Relaxed structures: Fm-3m Au(111) on P4bm Ba2TiSi2O8(100)

6 cells of Au(111) on 1 of Ba2TiSi2O8(100), with [1-21] along [001]; the film is strained by +2.4% and −2.1% in the plane and −0.2% along its normal. The learned potential PET-MAD placed the film on the substrate, for up to three pairs of terminations. DFT then relaxed up to 6 Å on each side of the interface, with the rest of the substrate held and the rest of the film rigid, and the same atoms of each slab alone.

The interface (30 Au, 10 Ba, 40 O, 10 Si and 5 Ti atoms), relaxed in r2SCAN+rVV10:
95
Lattice="5.1564 0 0 0 8.5344 0 0 0 48" pbc="T T F"
O 2.986 4.751 7.24
Ba 5.014 3.492 7.98
Si 2.449 5.61 8.466
O 0.863 5.601 8.665
O 3.02 7.144 8.747
Ti 2.59 0.077 9.822
O 3.157 1.969 9.82
O 3.089 4.696 9.81
O 0.936 0.11 10.104
O 0.938 3.299 10.584
Si 2.534 3.327 10.584
Ba 0.015 5.88 11.071
O 3.285 7.959 11.438
O 3.176 3.444 12.086
Ba 0.011 1.587 12.387
Si 2.621 7.442 12.846
O 1.043 7.458 12.899
O 3.326 6.033 13.231
O 3.251 0 13.89
O 1.063 4.267 13.89
Ti 2.764 4.267 13.89
O 3.326 2.501 14.549
O 1.052 1.073 14.964
Si 2.644 1.093 14.983
Ba 5.144 7.056 15.368
O 3.326 4.926 15.656
O 3.326 0.659 16.391
Ba 5.144 2.789 16.679
O 1.052 5.341 17.084
Si 2.644 5.36 17.064
O 3.326 6.768 17.498
O 1.063 0 18.157
Ti 2.764 0 18.157
O 3.251 4.267 18.157
O 3.326 1.766 18.817
O 1.052 3.194 19.231
Si 2.644 3.174 19.25
Ba 5.144 5.745 19.636
O 3.326 7.875 19.924
O 3.326 3.608 20.658
Ba 5.144 1.478 20.947
Si 2.644 7.441 21.332
O 1.052 7.461 21.351
O 3.326 6.033 21.765
O 3.251 0 22.425
O 1.063 4.267 22.425
Ti 2.764 4.267 22.425
O 3.326 2.501 23.084
O 1.032 1.082 23.431
Si 2.613 1.096 23.468
Ba 0.003 6.95 23.886
O 3.198 5.072 24.224
O 3.256 0.558 24.883
Ba 5.151 2.599 25.339
O 0.931 5.218 25.679
Si 2.526 5.202 25.701
O 0.91 8.417 26.233
O 3.089 3.875 26.534
O 3.13 6.564 26.462
Ti 2.569 8.446 26.505
O 3.019 1.41 27.52
Si 2.473 2.934 27.845
O 0.892 3.045 27.753
Ba 5.024 5.339 28.205
O 3.197 3.7 29.055
Au 3.126 0.42 31.087
Au 0.528 7.556 31.054
Au 0.577 1.825 31.152
Au 3.155 3.269 31.205
Au 3.099 6.2 31.188
Au 0.589 4.746 31.33
Au 1.451 0.452 33.532
Au 4.009 1.881 33.506
Au 4.044 7.59 33.546
Au 1.43 3.272 33.554
Au 3.979 4.734 33.556
Au 1.444 6.175 33.591
Au 4.926 0.467 35.893
Au 2.348 1.89 35.893
Au 4.926 3.312 35.893
Au 2.348 4.735 35.893
Au 4.926 6.157 35.893
Au 2.348 7.579 35.893
Au 3.217 0.462 38.257
Au 0.639 1.885 38.257
Au 3.217 3.307 38.257
Au 0.639 4.729 38.257
Au 3.217 6.152 38.257
Au 0.639 7.574 38.257
Au 1.509 0.463 40.678
Au 4.087 1.885 40.678
Au 1.509 3.307 40.678
Au 4.087 4.73 40.678
Au 1.509 6.152 40.678
Au 4.087 7.575 40.678

The slab of P4bm Ba2TiSi2O8(100) alone (10 Ba, 40 O, 10 Si and 5 Ti atoms), relaxed in r2SCAN+rVV10:
65
Lattice="5.1564 0 0 0 8.5344 0 0 0 35.84" pbc="T T F"
O 2.986 4.751 7.004
Ba 5.014 3.492 7.744
Si 2.449 5.61 8.23
O 0.863 5.601 8.429
O 3.02 7.144 8.511
Ti 2.59 0.077 9.586
O 3.157 1.969 9.584
O 3.089 4.696 9.574
O 0.936 0.11 9.868
O 0.938 3.299 10.348
Si 2.534 3.327 10.347
Ba 0.015 5.88 10.835
O 3.285 7.959 11.202
O 3.176 3.444 11.85
Ba 0.011 1.587 12.151
Si 2.621 7.442 12.61
O 1.043 7.458 12.663
O 3.326 6.033 12.995
O 3.251 0 13.654
O 1.063 4.267 13.654
Ti 2.764 4.267 13.654
O 3.326 2.501 14.313
O 1.052 1.073 14.728
Si 2.644 1.093 14.747
Ba 5.144 7.056 15.132
O 3.326 4.926 15.42
O 3.326 0.659 16.155
Ba 5.144 2.789 16.443
O 1.052 5.341 16.848
Si 2.644 5.36 16.828
O 3.326 6.768 17.262
O 1.063 0 17.921
Ti 2.764 0 17.921
O 3.251 4.267 17.921
O 3.326 1.766 18.581
O 1.052 3.194 18.995
Si 2.644 3.174 19.014
Ba 5.144 5.745 19.399
O 3.326 7.875 19.687
O 3.326 3.608 20.422
Ba 5.144 1.478 20.71
Si 2.644 7.441 21.096
O 1.052 7.461 21.115
O 3.326 6.033 21.529
O 3.251 0 22.188
O 1.063 4.267 22.188
Ti 2.764 4.267 22.188
O 3.326 2.501 22.848
O 1.04 1.073 23.184
Si 2.62 1.092 23.232
Ba 0.009 6.954 23.681
O 3.172 5.09 23.995
O 3.285 0.572 24.642
Ba 0.01 2.653 25.009
O 0.929 5.232 25.5
Si 2.527 5.205 25.494
O 0.944 8.428 25.962
O 3.081 3.834 26.263
O 3.151 6.557 26.26
Ti 2.597 8.455 26.258
O 3.013 1.389 27.334
O 0.855 2.941 27.42
Si 2.442 2.928 27.608
Ba 4.994 5.072 28.078
O 2.999 3.781 28.829

The strained slab of Fm-3m Au(111) alone (30 Au atoms), relaxed in r2SCAN+rVV10:
30
Lattice="5.1564 0 0 0 8.5344 0 0 0 23.04" pbc="T T F"
Au 3.069 0.453 6.814
Au 0.492 1.875 6.814
Au 3.071 3.298 6.814
Au 0.492 4.72 6.814
Au 3.069 6.143 6.814
Au 0.49 7.565 6.814
Au 1.388 0.458 9.179
Au 3.966 1.881 9.179
Au 1.387 3.303 9.179
Au 3.965 4.726 9.18
Au 1.387 6.148 9.179
Au 3.966 7.571 9.18
Au 4.889 0.465 11.525
Au 2.31 1.888 11.525
Au 4.889 3.31 11.525
Au 2.31 4.732 11.525
Au 4.889 6.155 11.525
Au 2.31 7.577 11.525
Au 3.18 0.46 13.889
Au 0.602 1.883 13.889
Au 3.18 3.305 13.889
Au 0.602 4.727 13.889
Au 3.18 6.15 13.889
Au 0.602 7.572 13.889
Au 1.471 0.46 16.31
Au 4.049 1.883 16.31
Au 1.471 3.305 16.31
Au 4.049 4.728 16.31
Au 1.471 6.15 16.31
Au 4.049 7.572 16.31
